Relaxed structures from a DFT study of Na on Ga's site at the threading screw (c-type) dislocation in GaN (P63mc)

They can include metastable forms and reference structures, such as a clean host or a free molecule. Learned potentials proposed many of the starting structures, and made any amorphous part.

The defect in the dipole's cell (Ga335N336Na, charge -1, net moment 1 μB), relaxed in r2SCAN:
672
Lattice="17.5781 -19.2567 2.5678 20.6375 19.2567 -2.5087 0 0 10.3674" pbc="T T T"
N 15.389 13.288 -1.378
N 16.97 10.529 -1.332
N 23.312 10.566 -1.307
N 24.894 13.332 -1.292
N 20.139 10.552 -1.241
N 18.546 13.312 -1.179
N 21.719 13.326 -1.156
N 23.288 16.095 -0.984
Ga 13.751 8.696 -0.911
Ga 26.523 8.731 -0.901
N 20.11 16.085 -0.935
Ga 15.349 11.446 -0.789
Ga 15.348 5.947 -0.657
Ga 24.924 5.994 -0.698
Ga 16.945 8.699 -0.68
Ga 23.33 8.73 -0.675
Ga 24.924 11.478 -0.736
Ga 20.138 8.716 -0.599
Ga 18.536 11.46 -0.612
Ga 21.729 11.472 -0.596
Ga 16.933 14.209 -0.557
Ga 18.547 5.96 -0.512
Ga 21.74 5.975 -0.523
Ga 20.122 14.215 -0.451
Ga 23.317 14.223 -0.506
Ga 23.341 3.237 -0.366
Ga 16.961 3.211 -0.329
Ga 20.156 3.221 -0.287
N 4.247 3.239 -0.244
Ga 18.506 16.958 -0.224
Ga 21.695 16.966 -0.215
Ga 12.201 0.463 0.021
Ga 15.393 0.467 -0.009
Ga 18.583 0.469 -0.001
Ga 21.769 0.48 0
N 32.848 3.282 0.007
N 7.493 3.228 0.064
N 9.264 0.388 0.237
Ga 2.628 2.288 0.239
Ga 23.404 -2.261 0.377
Ga 5.824 2.286 0.359
Ga 34.454 2.278 0.392
N 28.282 -3.179 0.52
Ga 13.829 -2.281 0.481
N 9.052 5.946 0.508
N 31.233 5.983 0.462
Ga 26.607 -2.233 0.614
Ga 31.293 2.283 0.631
N 29.594 3.23 0.6
N 10.62 8.699 0.704
N 29.654 8.74 0.723
Ga 24.987 -5.011 0.791
N 8.948 -3.142 0.776
N 10.74 3.211 0.812
Ga 32.881 5.043 0.847
N 7.429 -5.92 0.916
Ga 12.245 -5.02 0.906
Ga 10.635 -2.241 0.938
Ga 9.05 2.385 0.877
Ga 7.392 5.03 0.879
N 28.064 5.974 0.903
N 12.223 5.941 0.977
N 13.794 8.693 1.046
Ga 10.65 -7.766 1.136
Ga 26.566 -7.788 1.091
N 26.484 8.736 1.055
Ga 28.15 -5.009 1.199
N 31.37 -3.181 1.163
Ga 8.985 7.776 1.157
N 15.393 11.434 1.164
N 24.898 11.5 1.219
N 5.811 -3.161 1.318
N 26.518 3.16 1.295
Ga 29.713 5.022 1.287
N 15.375 5.917 1.3
N 24.909 5.953 1.257
N 16.967 8.683 1.274
N 23.315 8.722 1.279
N 18.553 11.465 1.342
Ga 9.062 -4.981 1.361
N 13.804 3.136 1.439
Ga 10.583 5.022 1.396
N 18.557 5.93 1.443
N 21.736 5.946 1.432
N 20.141 8.706 1.355
N 21.725 11.481 1.358
N 16.974 14.227 1.397
N 23.306 14.254 1.449
Ga 7.477 -7.768 1.492
Ga 29.739 -7.794 1.457
N 34.516 -3.176 1.535
Ga 12.164 7.784 1.543
Ga 28.114 7.803 1.528
N 20.135 14.238 1.503
N 28.325 0.29 1.614
N 16.978 3.164 1.628
N 23.346 3.178 1.591
Ga 31.336 -5.051 1.691
Ga 29.726 -2.345 1.719
N 7.162 -0.368 1.668
N 20.163 3.176 1.669
Ga 13.757 10.534 1.656
Ga 26.521 10.567 1.708
N 18.542 16.995 1.73
N 21.707 17.003 1.74
Ga 5.874 -5.029 1.784
N 4.161 -0.389 1.812
Ga 28.166 2.253 1.775
Ga 26.543 5.044 1.783
Ga 15.349 7.781 1.843
Ga 24.934 7.807 1.833
Ga 7.393 -2.251 1.891
N 1.02 -0.409 1.865
N 32.899 -0.39 1.901
N 36.066 -0.412 1.941
N 15.419 0.395 1.947
N 25.003 0.397 1.918
Ga 13.754 5.026 1.87
Ga 16.952 10.525 1.899
Ga 23.333 10.56 1.923
Ga 15.369 13.252 1.856
Ga 24.925 13.32 1.936
N 29.593 -0.358 2.03
N 12.254 0.291 1.976
N 18.598 0.417 1.955
N 21.79 0.421 1.957
Ga 18.548 7.788 1.996
Ga 21.742 7.803 1.993
Ga 20.139 10.547 1.99
Ga 12.232 2.22 2.056
Ga 16.955 5.04 2.096
Ga 23.348 5.054 2.064
Ga 18.537 13.29 2.052
Ga 21.729 13.304 2.073
Ga 4.243 -2.278 2.192
Ga 32.902 -2.296 2.17
Ga 24.962 2.3 2.243
N 2.615 2.351 2.196
Ga 20.153 5.048 2.154
Ga 23.315 16.059 2.243
N 15.404 -16.019 2.315
N 18.61 -16.022 2.259
N 17.021 -2.335 2.276
N 20.214 -2.327 2.257
N 23.418 -2.328 2.335
Ga 8.805 0.344 2.313
Ga 15.386 2.288 2.316
N 5.802 2.38 2.309
Ga 20.118 16.045 2.294
N 13.84 -2.359 2.433
Ga 18.574 2.299 2.39
Ga 21.767 2.305 2.38
N 34.437 2.337 2.357
N 17.003 -13.285 2.506
N 20.211 -13.285 2.516
N 18.616 -5.069 2.484
N 21.814 -5.064 2.534
N 18.609 -10.547 2.609
N 17.013 -7.808 2.63
N 20.213 -7.806 2.619
N 15.421 -5.077 2.583
N 26.656 -2.36 2.598
Ga 2.594 0.461 2.598
Ga 5.713 0.474 2.59
N 31.221 2.42 2.623
N 13.801 -13.267 2.651
N 23.423 -13.292 2.698
N 15.407 -10.543 2.683
N 21.814 -10.548 2.689
N 25.011 -5.056 2.746
Ga 17.014 -0.452 2.696
Ga 20.197 -0.445 2.694
Ga 23.394 -0.434 2.712
Ga 26.614 -0.442 2.72
Ga 34.474 0.437 2.719
Ga 31.359 0.528 2.657
Ga 37.646 0.452 2.681
Ga 17.01 -16.973 2.811
N 13.814 -7.81 2.793
N 23.413 -7.804 2.761
Ga 13.85 -0.457 2.752
N 8.963 2.271 2.833
N 7.42 5.058 2.833
N 32.846 5.079 2.805
N 25.015 -10.556 2.924
N 12.201 -10.527 2.904
N 12.233 -5.086 2.859
N 10.68 -2.419 2.898
N 26.601 -7.807 3.047
Ga 18.622 -3.199 2.975
Ga 21.811 -3.189 3.01
Ga 4.196 3.211 2.983
Ga 15.414 -14.222 3.127
Ga 18.603 -14.222 3.065
N 10.609 -7.765 3.093
Ga 15.448 -3.207 3.065
Ga 10.719 -0.533 3.108
N 9.031 7.763 3.115
Ga 21.79 -14.222 3.153
Ga 17.014 -11.47 3.238
Ga 20.2 -11.467 3.244
Ga 17.03 -5.958 3.203
Ga 20.212 -5.951 3.183
N 28.204 -5.074 3.161
Ga 25.009 -3.168 3.187
Ga 32.856 3.191 3.232
N 29.635 5.035 3.249
Ga 15.432 -8.715 3.341
Ga 18.614 -8.712 3.258
Ga 21.797 -8.708 3.327
Ga 23.394 -5.943 3.315
N 9.009 -4.987 3.322
Ga 7.374 3.178 3.277
Ga 13.83 -11.46 3.385
Ga 23.382 -11.47 3.408
N 29.787 -7.805 3.415
N 7.431 -7.749 3.449
Ga 13.854 -5.971 3.382
Ga 12.304 -3.237 3.364
N 10.627 4.97 3.357
Ga 24.974 -8.715 3.546
N 12.205 7.75 3.501
N 28.068 7.799 3.485
Ga 12.238 -8.7 3.566
Ga 26.559 -5.958 3.618
N 31.42 -5.098 3.643
N 29.923 -2.503 3.601
N 13.791 10.526 3.612
Ga 10.649 -11.461 3.671
Ga 10.654 -5.93 3.724
N 5.842 -4.977 3.743
N 27.958 2.249 3.722
N 26.462 5.044 3.736
Ga 8.978 5.924 3.733
Ga 31.287 5.945 3.685
N 26.487 10.568 3.664
Ga 28.172 -3.259 3.776
Ga 29.649 3.194 3.835
N 13.798 4.985 3.828
N 15.378 7.762 3.799
N 24.896 7.805 3.787
N 15.377 13.298 3.806
Ga 9.062 -8.692 3.894
Ga 28.151 -8.716 3.88
N 7.426 -2.17 3.85
N 18.555 7.778 3.949
N 21.726 7.795 3.947
Ga 10.573 8.698 3.931
N 16.967 10.533 3.852
N 20.137 10.554 3.943
N 23.311 10.565 3.877
N 24.893 13.332 3.892
Ga 9.078 -3.163 3.981
N 12.243 2.178 4.001
Ga 10.566 3.137 4.004
N 16.97 5.011 4.05
N 23.307 5.038 4.017
Ga 29.702 8.72 3.951
N 18.539 13.318 4.006
N 21.717 13.327 4.028
Ga 29.752 -5.971 4.053
Ga 7.475 -5.928 4.144
N 32.986 -2.263 4.119
N 4.25 -2.232 4.149
N 20.143 5.026 4.107
Ga 28.112 5.966 4.131
Ga 29.753 -0.686 4.195
N 24.872 2.273 4.194
Ga 12.155 5.931 4.203
N 23.286 16.096 4.2
N 15.386 2.247 4.27
N 18.562 2.265 4.345
N 21.731 2.273 4.333
Ga 13.751 8.699 4.274
Ga 26.523 8.727 4.283
N 20.106 16.089 4.25
Ga 31.416 -3.323 4.444
Ga 15.346 11.455 4.394
Ga 24.924 11.477 4.448
Ga 5.891 -3.174 4.542
N 5.844 0.534 4.523
Ga 26.51 3.248 4.512
Ga 15.347 5.949 4.527
Ga 24.927 5.985 4.484
Ga 16.944 8.702 4.504
Ga 23.331 8.728 4.508
N 20.161 -0.483 4.648
N 31.321 0.428 4.616
N 2.637 0.501 4.551
N 37.662 0.491 4.636
Ga 20.137 8.718 4.584
Ga 18.533 11.464 4.572
Ga 21.729 11.473 4.588
Ga 16.922 14.221 4.626
N 13.779 -0.506 4.709
N 16.98 -0.489 4.652
N 23.311 -0.483 4.665
N 26.382 -0.501 4.681
N 34.48 0.479 4.674
Ga 13.746 3.199 4.661
Ga 18.546 5.962 4.671
Ga 21.738 5.976 4.66
Ga 20.119 14.218 4.733
Ga 23.316 14.224 4.678
N 17.001 -16.917 4.769
Ga 34.513 -3.221 4.77
Ga 23.335 3.239 4.816
N 18.601 -3.226 4.93
Ga 7.502 -0.403 4.906
Ga 27.98 0.514 4.872
N 4.243 3.238 4.94
Ga 16.958 3.212 4.854
Ga 20.151 3.223 4.897
N 18.601 -14.175 5.02
N 15.395 -3.229 5.022
N 21.803 -3.225 4.967
Ga 4.25 -0.449 5.046
Ga 18.498 16.966 4.962
Ga 21.692 16.968 4.969
N 15.401 -14.18 5.084
N 21.798 -14.168 5.107
N 20.212 -5.965 5.137
N 25.006 -3.228 5.146
Ga 1.045 -0.46 5.094
Ga 32.866 -0.496 5.134
N 10.465 -0.404 5.09
N 17.004 -11.442 5.193
N 20.206 -11.44 5.197
N 18.609 -8.704 5.211
N 17.006 -5.965 5.157
Ga 36.07 -0.473 5.171
Ga 12.199 0.463 5.205
Ga 15.389 0.468 5.175
Ga 18.574 0.47 5.183
Ga 21.744 0.481 5.185
Ga 24.882 0.509 5.151
N 7.492 3.227 5.248
N 32.789 3.198 5.194
N 13.803 -11.44 5.341
N 15.405 -8.702 5.295
N 21.813 -8.707 5.281
N 13.797 -5.959 5.339
N 23.417 -5.969 5.271
N 12.168 -3.202 5.327
N 23.408 -11.453 5.363
N 9.262 0.387 5.421
Ga 2.624 2.287 5.423
Ga 15.403 -16.062 5.539
Ga 18.593 -16.052 5.487
N 12.199 -8.696 5.523
N 25.013 -8.724 5.502
Ga 17.011 -2.283 5.505
Ga 20.198 -2.278 5.485
Ga 5.822 2.285 5.543
N 10.607 -11.456 5.628
N 26.616 -5.966 5.576
Ga 23.382 -2.266 5.559
Ga 34.44 2.26 5.581
N 31.227 5.969 5.642
Ga 17.005 -13.304 5.735
Ga 20.189 -13.298 5.745
N 10.591 -5.93 5.683
Ga 18.613 -5.034 5.714
N 28.223 -3.185 5.703
Ga 13.827 -2.281 5.665
N 9.05 5.945 5.692
Ga 18.604 -10.546 5.839
N 28.198 -8.731 5.837
Ga 20.204 -7.788 5.849
Ga 15.427 -5.036 5.813
Ga 21.799 -5.029 5.763
Ga 26.549 -2.247 5.806
N 29.582 3.202 5.781
Ga 13.826 -13.303 5.882
Ga 23.373 -13.305 5.924
Ga 15.421 -10.547 5.914
Ga 21.79 -10.545 5.918
N 9.019 -8.694 5.85
Ga 17.018 -7.791 5.861
Ga 31.239 2.175 5.851
N 10.618 8.697 5.887
N 29.655 8.735 5.907
Ga 13.832 -7.789 6.023
Ga 23.389 -7.788 5.99
N 29.789 -5.953 6.009
Ga 24.978 -5.021 5.973
N 8.947 -3.142 5.96
N 10.739 3.211 5.996
Ga 32.857 5 6.028
Ga 12.236 -10.544 6.131
N 7.428 -5.921 6.1
Ga 12.243 -5.021 6.09
Ga 10.634 -2.242 6.122
Ga 9.049 2.384 6.06
Ga 7.39 5.029 6.062
N 28.064 5.967 6.086
Ga 24.977 -10.557 6.151
N 12.222 5.941 6.16
N 13.793 8.692 6.229
N 26.485 8.735 6.238
Ga 10.649 -7.768 6.32
Ga 26.565 -7.787 6.274
Ga 8.984 7.775 6.34
N 15.396 11.429 6.347
Ga 28.145 -5 6.402
N 31.398 -3.17 6.351
N 24.901 5.962 6.439
N 24.898 11.499 6.403
Ga 9.061 -4.982 6.545
N 5.81 -3.161 6.502
N 26.485 3.185 6.467
Ga 29.714 5.011 6.467
N 15.374 5.917 6.484
N 16.967 8.682 6.458
N 20.139 8.708 6.538
N 23.313 8.725 6.462
N 18.552 11.467 6.526
N 21.724 11.483 6.541
Ga 29.739 -7.787 6.642
N 13.803 3.135 6.623
Ga 10.582 5.022 6.579
N 18.556 5.93 6.627
N 21.732 5.949 6.615
N 16.971 14.234 6.58
N 23.306 14.254 6.633
Ga 7.476 -7.769 6.676
N 34.505 -3.157 6.728
Ga 12.163 7.784 6.726
Ga 28.116 7.799 6.711
N 20.134 14.239 6.686
Ga 29.743 -2.18 6.782
N 16.977 3.164 6.812
N 23.337 3.183 6.774
Ga 13.755 10.535 6.838
Ga 31.323 -5.022 6.894
N 7.16 -0.369 6.852
N 28.243 0.358 6.863
Ga 28.136 2.306 6.937
N 20.159 3.177 6.853
Ga 26.522 10.566 6.891
N 18.536 16.997 6.916
N 21.707 17.002 6.924
Ga 5.873 -5.029 6.968
N 1.009 -0.406 7.049
N 4.157 -0.389 6.996
Ga 26.531 5.055 6.964
Ga 15.348 7.781 7.026
Ga 24.931 7.812 7.016
Ga 15.374 13.248 7.037
Ga 7.392 -2.251 7.075
N 36.035 -0.403 7.127
N 32.778 -0.343 7.112
N 29.556 -0.242 7.058
N 15.418 0.394 7.131
N 18.595 0.417 7.14
N 21.782 0.423 7.143
N 24.984 0.412 7.115
Ga 13.754 5.026 7.054
Ga 16.953 10.522 7.082
Ga 23.332 10.561 7.106
Ga 24.925 13.32 7.119
N 12.253 0.29 7.161
Ga 12.231 2.22 7.24
Ga 23.344 5.058 7.248
Ga 18.548 7.788 7.18
Ga 21.741 7.805 7.177
Ga 20.138 10.549 7.173
Ga 18.535 13.295 7.233
Ga 16.954 5.04 7.279
Ga 20.152 5.049 7.338
Ga 21.728 13.305 7.256
N 18.603 -16.024 7.443
Ga 4.241 -2.278 7.376
N 20.208 -2.326 7.441
Ga 32.876 -2.261 7.368
Ga 24.955 2.312 7.43
N 2.612 2.352 7.379
Ga 23.315 16.059 7.426
N 15.387 -16.03 7.497
N 17.018 -2.336 7.46
N 23.407 -2.325 7.519
Ga 8.803 0.344 7.497
Ga 15.386 2.288 7.5
N 5.8 2.38 7.493
N 34.424 2.35 7.538
Ga 20.114 16.045 7.476
N 13.838 -2.36 7.617
Ga 18.572 2.299 7.574
Ga 21.763 2.307 7.563
N 16.996 -13.29 7.69
N 20.207 -13.287 7.7
N 18.613 -5.07 7.668
N 21.808 -5.065 7.718
N 13.783 -13.295 7.838
N 18.605 -10.55 7.793
N 17.009 -7.812 7.814
N 20.21 -7.808 7.803
N 15.419 -5.078 7.767
N 26.619 -2.348 7.778
Ga 2.588 0.462 7.781
Ga 5.711 0.474 7.773
N 31.185 2.42 7.823
N 23.421 -13.294 7.881
N 15.4 -10.553 7.868
N 21.812 -10.55 7.873
N 23.409 -7.806 7.945
N 25 -5.057 7.93
Ga 13.849 -0.458 7.936
Ga 17.012 -0.452 7.881
Ga 20.194 -0.445 7.879
Ga 23.39 -0.432 7.896
Ga 26.613 -0.436 7.892
Ga 34.412 0.446 7.889
Ga 37.629 0.454 7.863
Ga 17.002 -16.975 7.996
N 13.812 -7.813 7.977
N 12.232 -5.088 8.043
Ga 31.12 0.506 8.048
N 8.962 2.27 8.016
N 7.42 5.058 8.016
N 32.84 5.078 7.98
N 25.012 -10.56 8.107
N 12.198 -10.534 8.087
N 10.68 -2.419 8.082
Ga 18.599 -14.223 8.249
N 26.593 -7.816 8.23
Ga 15.446 -3.208 8.249
Ga 18.619 -3.2 8.159
Ga 21.806 -3.189 8.194
Ga 4.195 3.211 8.166
Ga 15.407 -14.232 8.313
Ga 21.787 -14.223 8.337
N 10.609 -7.767 8.277
Ga 10.718 -0.533 8.291
N 9.03 7.763 8.299
Ga 17.011 -11.474 8.423
Ga 20.197 -11.468 8.428
Ga 18.612 -8.714 8.442
Ga 17.028 -5.961 8.387
Ga 20.208 -5.952 8.366
N 28.172 -5.095 8.355
Ga 24.999 -3.169 8.373
Ga 32.837 3.183 8.416
N 29.638 5.067 8.426
Ga 15.428 -8.722 8.525
Ga 21.794 -8.71 8.511
Ga 23.387 -5.945 8.498
N 9.009 -4.988 8.506
Ga 12.303 -3.238 8.547
Ga 7.374 3.177 8.46
N 10.627 4.969 8.541
Ga 13.821 -11.476 8.569
Ga 23.38 -11.473 8.592
N 7.432 -7.751 8.633
N 29.783 -7.808 8.598
Ga 13.853 -5.973 8.566
N 29.89 -2.577 8.607
Ga 12.238 -8.705 8.749
Ga 24.969 -8.72 8.729
N 12.205 7.748 8.685
N 28.068 7.808 8.667
Ga 26.542 -5.967 8.803
N 31.424 -5.12 8.837
N 13.792 10.523 8.795
N 26.487 10.571 8.847
Ga 10.649 -11.47 8.854
Ga 10.654 -5.932 8.907
N 5.842 -4.978 8.926
Ga 28.207 -3.239 8.89
N 27.965 2.345 8.878
N 26.459 5.064 8.92
Ga 8.978 5.923 8.916
Ga 31.293 5.955 8.87
N 7.427 -2.171 9.034
Ga 29.667 3.235 9.014
N 13.798 4.984 9.012
N 15.379 7.76 8.982
N 24.894 7.811 8.971
Ga 9.062 -8.695 9.077
Ga 28.148 -8.718 9.061
N 18.556 7.776 9.133
N 21.727 7.794 9.13
Ga 10.572 8.696 9.114
Ga 29.703 8.724 9.134
Ga 29.74 -5.969 9.225
Ga 9.078 -3.164 9.164
N 12.244 2.177 9.185
Ga 10.566 3.137 9.188
N 16.971 5.01 9.234
N 23.31 5.038 9.202
Ga 7.476 -5.929 9.327
N 4.25 -2.232 9.332
N 32.952 -2.243 9.323
N 20.145 5.024 9.291
Ga 28.113 5.979 9.315
N 24.889 2.283 9.383
Ga 12.156 5.93 9.387
N 15.388 2.247 9.454
N 18.566 2.264 9.529
N 21.738 2.272 9.517
Ga 31.34 -3.314 9.557
Ga 5.892 -3.175 9.726
N 2.643 0.501 9.733
N 5.847 0.534 9.706
Ga 26.508 3.28 9.71
N 16.987 -0.489 9.836
N 20.177 -0.481 9.834
N 34.526 0.503 9.841
N 37.677 0.494 9.817
Ga 13.748 3.199 9.845
Ga 34.493 -3.211 9.945
N 13.782 -0.506 9.893
N 23.354 -0.477 9.851
N 26.513 -0.453 9.863
Ga 28.101 0.633 9.91
N 16.994 -16.915 9.953
N 31.422 0.64 9.951
N 18.608 -3.224 10.115
Na 29.989 -0.968 10.06
Ga 7.505 -0.402 10.089
N 18.6 -14.175 10.203
N 15.398 -3.228 10.206
N 21.819 -3.22 10.152
Ga 4.253 -0.449 10.229
N 15.4 -14.18 10.268
N 21.797 -14.168 10.29
N 17.009 -5.964 10.341
N 20.216 -5.962 10.321
N 25.043 -3.208 10.337
Ga 1.052 -0.46 10.276
Ga 36.086 -0.468 10.347
N 10.466 -0.404 10.273
Ga 32.903 -0.431 10.299
Ga 24.945 0.506 10.319
N 17.005 -11.442 10.376
N 20.207 -11.439 10.381
N 18.611 -8.703 10.395
N 23.408 -11.452 10.547
N 13.803 -11.44 10.522
N 15.406 -8.702 10.478
N 21.815 -8.705 10.465
N 13.799 -5.958 10.522
N 23.424 -5.962 10.456
N 12.17 -3.202 10.511
Ga 15.395 -16.063 10.725
Ga 18.589 -16.052 10.67
N 12.201 -8.693 10.706
N 25.013 -8.723 10.686
Ga 17.015 -2.282 10.689
Ga 20.207 -2.277 10.668
N 10.61 -11.448 10.81
N 26.616 -5.967 10.764
Ga 17.004 -13.304 10.919
Ga 20.188 -13.297 10.928
N 10.592 -5.929 10.867
Ga 18.615 -5.033 10.897
Ga 21.804 -5.026 10.947
Ga 18.605 -10.545 11.022
N 9.02 -8.691 11.034
N 28.197 -8.734 11.02
Ga 17.019 -7.79 11.044
Ga 20.205 -7.786 11.033
Ga 15.429 -5.035 10.997
Ga 13.82 -13.305 11.061
Ga 23.373 -13.305 11.107
Ga 15.421 -10.547 11.096
Ga 21.791 -10.543 11.102
Ga 13.834 -7.788 11.207
Ga 23.392 -7.784 11.173
N 29.791 -5.965 11.187
Ga 24.976 -10.557 11.335
Ga 12.239 -10.54 11.315
